Relaxed point defects in Au2SnSe3 (Cc)

Each is one defect in a periodic cell, named by the atoms that it adds and removes. Nearby atoms may have rearranged, and its site needn't be the most stable one. Unless it was free, the lattice is the bulk crystal's, which may come from another functional.

Au in place of one Sn atom (Au17Se24Sn7, charge -1), loosely relaxed in r2SCAN+rVV10:
48
Lattice="4.038 6.6884 -6.781 4.038 -6.6884 -6.781 -9.7095 6.6884 -6.7914" pbc="T T T"
Se -1.887 5.818 -19.055
Au -1.948 4.482 -17.019
Se -2.201 7.581 -15.676
Au 2.587 4.058 -15.265
Au -4.126 4.235 -15.061
Se 0.826 5.813 -15.031
Se -1.879 3.254 -14.837
Au 1.192 2.028 -13.69
Au -5.515 2.253 -13.509
Au -2.149 8.392 -13.325
Sn 5.32 -0.969 -12.572
Sn 1.908 5.563 -12.648
Se -2.427 5.752 -12.577
Se 0.887 -0.975 -12.351
Au -4.828 6.213 -12.218
Au -1.105 2.587 -11.852
Au -4.704 9.17 -11.762
Se -2.933 0.903 -11.665
Se 4.166 1.211 -11.63
Se 1.24 3.321 -11.56
Se 0.557 7.613 -11.583
Se -5.41 3.736 -11.499
Se -6.688 7.683 -11.468
Se -2.362 9.953 -11.373
Au -2.289 4.768 -10.351
Au 0.918 -2.112 -10.201
Au 4.37 4.572 -10.211
Sn -1.843 1.228 -9.259
Sn -5.469 7.624 -9.16
Sn 1.671 7.839 -9.194
Sn 4.921 0.992 -9.106
Se -2.937 7.428 -8.974
Se 0.609 0.849 -8.869
Au -5.292 3.251 -8.793
Au 2.097 4.075 -8.423
Se 3.617 -0.993 -8.293
Se -2.731 3.431 -8.302
Se -6.619 5.466 -8.176
Se 0.288 5.76 -8.224
Se 0.874 -3.369 -8.055
Se 4.398 3.292 -8.063
Au 0.552 2.222 -6.859
Sn -5.645 5.46 -5.772
Se 0.34 -0.852 -5.504
Au -1.756 2.672 -5.118
Au 2.031 -3.869 -4.96
Se 0.538 3.504 -4.726
Se 0.104 0.946 -2

Au in place of one Sn atom (Au17Se24Sn7, charge -2, atomic moments summing to 0.8 μB), loosely relaxed in r2SCAN+rVV10:
48
Lattice="4.038 6.6884 -6.781 4.038 -6.6884 -6.781 -9.7095 6.6884 -6.7914" pbc="T T T"
Se -1.901 5.765 -18.988
Au -2.01 4.504 -16.906
Se -2.28 7.571 -15.616
Au 2.594 4.072 -15.308
Au -4.233 4.311 -14.98
Se 0.82 5.812 -15.037
Se -2.003 3.238 -14.755
Au 1.163 2.062 -13.733
Au -5.52 2.204 -13.523
Au -2.323 8.547 -13.338
Sn 1.847 5.587 -12.632
Se -2.131 5.653 -12.46
Se 0.91 -0.938 -12.39
Au -4.541 6.163 -12.293
Au -1.134 2.622 -11.865
Au -4.675 9.284 -11.758
Se -2.944 0.91 -11.668
Se 4.158 1.187 -11.651
Se 1.248 3.31 -11.589
Se -6.502 7.593 -11.639
Se 0.502 7.628 -11.56
Se -5.413 3.691 -11.524
Se -2.342 10.058 -11.335
Au 4.354 4.562 -10.272
Au 0.961 -2.069 -10.232
Au -2.236 4.702 -10.221
Sn -1.856 1.231 -9.26
Sn -5.53 7.664 -9.217
Sn 1.676 7.869 -9.191
Sn 4.87 0.979 -9.105
Se -2.989 7.47 -9.017
Se 0.604 0.867 -8.927
Au -5.186 3.227 -8.8
Se 3.48 -0.984 -8.385
Au 2.068 4.107 -8.426
Se -2.711 3.382 -8.167
Se -6.595 5.464 -8.201
Se 0.264 5.789 -8.2
Se 0.878 -3.329 -8.072
Se 4.367 3.313 -8.118
Au 0.582 2.179 -6.875
Sn -5.628 5.507 -5.806
Sn 1.275 5.675 -5.768
Se 0.285 -0.826 -5.543
Au 2.042 -3.929 -4.954
Au -1.717 2.602 -5.031
Se 0.591 3.415 -4.723
Se 0.09 0.846 -1.976

Sn in place of one Au atom (Au15Se24Sn9, charge +3), relaxed in r2SCAN+rVV10:
48
Lattice="4.038 6.6884 -6.781 4.038 -6.6884 -6.781 -9.7095 6.6884 -6.7914" pbc="T T T"
Se -1.831 5.796 -19.051
Au -1.989 4.705 -16.881
Se -2.244 7.312 -15.692
Au 2.62 3.969 -15.256
Au -4.379 3.919 -15.183
Se 0.835 5.692 -14.989
Se -2.014 3.344 -14.783
Au 1.254 2.07 -13.56
Au -2.254 8.495 -13.418
Sn 2.004 5.555 -12.623
Sn -5.015 5.817 -12.56
Sn -1.483 -1.041 -12.495
Se 1.007 -0.878 -12.353
Se -2.47 5.945 -12.416
Au -1.053 2.698 -11.813
Au 5.846 2.839 -11.835
Au -4.641 9.542 -11.783
Se 4.069 1.073 -11.677
Se 0.602 7.624 -11.679
Se -2.878 1.019 -11.628
Se -5.526 3.46 -11.522
Se -6.4 7.779 -11.515
Se -2.242 10.074 -11.462
Se 1.262 3.391 -11.44
Au -2.489 4.741 -10.271
Au 0.962 -2.082 -10.241
Au 4.438 4.606 -10.147
Sn 1.619 7.781 -9.263
Sn 4.888 1.008 -9.22
Sn -1.914 1.093 -9.179
Sn -5.218 7.872 -9.15
Se 0.559 0.895 -8.878
Se -2.749 7.581 -8.914
Sn -5.457 3.319 -8.726
Au 2.117 4.015 -8.42
Se 0.296 5.698 -8.255
Se -2.823 3.374 -8.225
Se 0.925 -3.386 -8.128
Se 3.578 -1.014 -8.143
Se -6.562 5.761 -8.143
Se 4.426 3.247 -8.04
Au 3.898 -4.712 -6.79
Au 0.561 2.188 -6.832
Sn 1.33 5.63 -5.85
Se 0.461 -0.891 -5.488
Au -1.676 2.665 -5.058
Se 0.625 3.456 -4.679
Se 0.078 0.836 -2.149

Sn in place of one Au atom (Au15Se24Sn9, charge +1), loosely relaxed in r2SCAN+rVV10:
48
Lattice="4.038 6.6884 -6.781 4.038 -6.6884 -6.781 -9.7095 6.6884 -6.7914" pbc="T T T"
Se -1.843 5.893 -19.297
Au -1.869 4.774 -17.145
Se -2.195 7.218 -15.49
Au 2.552 3.824 -15.369
Au -4.274 4.076 -15.319
Se -1.897 3.55 -14.982
Se 0.9 5.686 -14.957
Au 1.213 2.125 -13.464
Au -2.232 8.449 -13.29
Sn 1.964 5.583 -12.583
Sn -5.028 5.701 -12.551
Sn -1.528 -0.913 -12.521
Se 0.967 -0.849 -12.3
Se -2.537 5.85 -12.146
Au 5.829 2.644 -11.846
Se -5.567 3.309 -11.763
Au -4.569 9.399 -11.793
Au -1.109 2.733 -11.697
Se 0.557 7.634 -11.655
Se 4.033 0.968 -11.593
Se -2.917 1.056 -11.469
Se -6.384 7.702 -11.524
Se -2.234 10.186 -11.471
Se 1.209 3.446 -11.358
Au 0.919 -2.117 -10.226
Au 4.441 4.574 -10.203
Au -2.634 4.649 -10.021
Sn 5.025 1.041 -9.177
Sn 1.6 7.758 -9.248
Sn -5.184 7.985 -9.158
Sn -1.867 1.136 -9.057
Se 0.619 0.879 -8.885
Se -2.709 7.674 -8.836
Sn -5.606 3.334 -8.727
Au 2.11 3.97 -8.459
Se 0.268 5.668 -8.262
Se 3.622 -0.945 -8.158
Se 0.895 -3.424 -8.117
Se 4.468 3.301 -8.056
Se -6.597 6.09 -8.075
Se -2.859 3.279 -7.984
Au 4.109 -4.654 -7.092
Au 0.622 2.13 -6.81
Sn 1.329 5.591 -5.86
Se 0.431 -0.992 -5.593
Au -1.732 2.701 -5.156
Se 0.59 3.425 -4.682
Se 0.054 0.777 -2.382

Sn in place of one Au atom (Au15Se24Sn9, charge +2, atomic moments summing to 0.7 μB), relaxed in r2SCAN+rVV10:
48
Lattice="4.038 6.6884 -6.781 4.038 -6.6884 -6.781 -9.7095 6.6884 -6.7914" pbc="T T T"
Se -1.815 5.803 -19.135
Au -1.932 4.747 -16.944
Se -2.258 7.249 -15.594
Au -4.343 3.945 -15.252
Au 2.633 3.993 -15.266
Se 0.855 5.719 -14.991
Se -1.971 3.403 -14.841
Au 1.258 2.099 -13.566
Au -2.288 8.465 -13.338
Sn 1.996 5.565 -12.627
Sn -5.018 5.765 -12.566
Sn -1.51 -0.979 -12.498
Se 0.986 -0.852 -12.344
Se -2.495 5.879 -12.307
Au 5.82 2.765 -11.888
Au -1.066 2.714 -11.795
Au -4.625 9.513 -11.783
Se 4.06 1.014 -11.655
Se 0.587 7.627 -11.68
Se -2.894 1.055 -11.566
Se -5.568 3.422 -11.606
Se -6.389 7.747 -11.531
Se -2.239 10.131 -11.452
Se 1.254 3.404 -11.442
Au 0.959 -2.083 -10.248
Au 4.431 4.576 -10.176
Au -2.563 4.694 -10.163
Sn 1.607 7.769 -9.268
Sn 4.926 1.002 -9.207
Sn -5.201 7.913 -9.165
Sn -1.885 1.141 -9.139
Se 0.592 0.894 -8.882
Se -2.732 7.604 -8.916
Sn -5.531 3.319 -8.693
Au 2.108 4 -8.438
Se 0.28 5.686 -8.256
Se 3.591 -1.008 -8.157
Se 0.93 -3.394 -8.134
Se -2.824 3.345 -8.107
Se 4.434 3.252 -8.055
Se -6.582 5.916 -8.107
Au 3.971 -4.673 -6.891
Au 0.603 2.155 -6.813
Sn 1.348 5.604 -5.863
Se 0.454 -0.918 -5.517
Au -1.679 2.663 -5.073
Se 0.627 3.441 -4.67
Se 0.055 0.79 -2.204
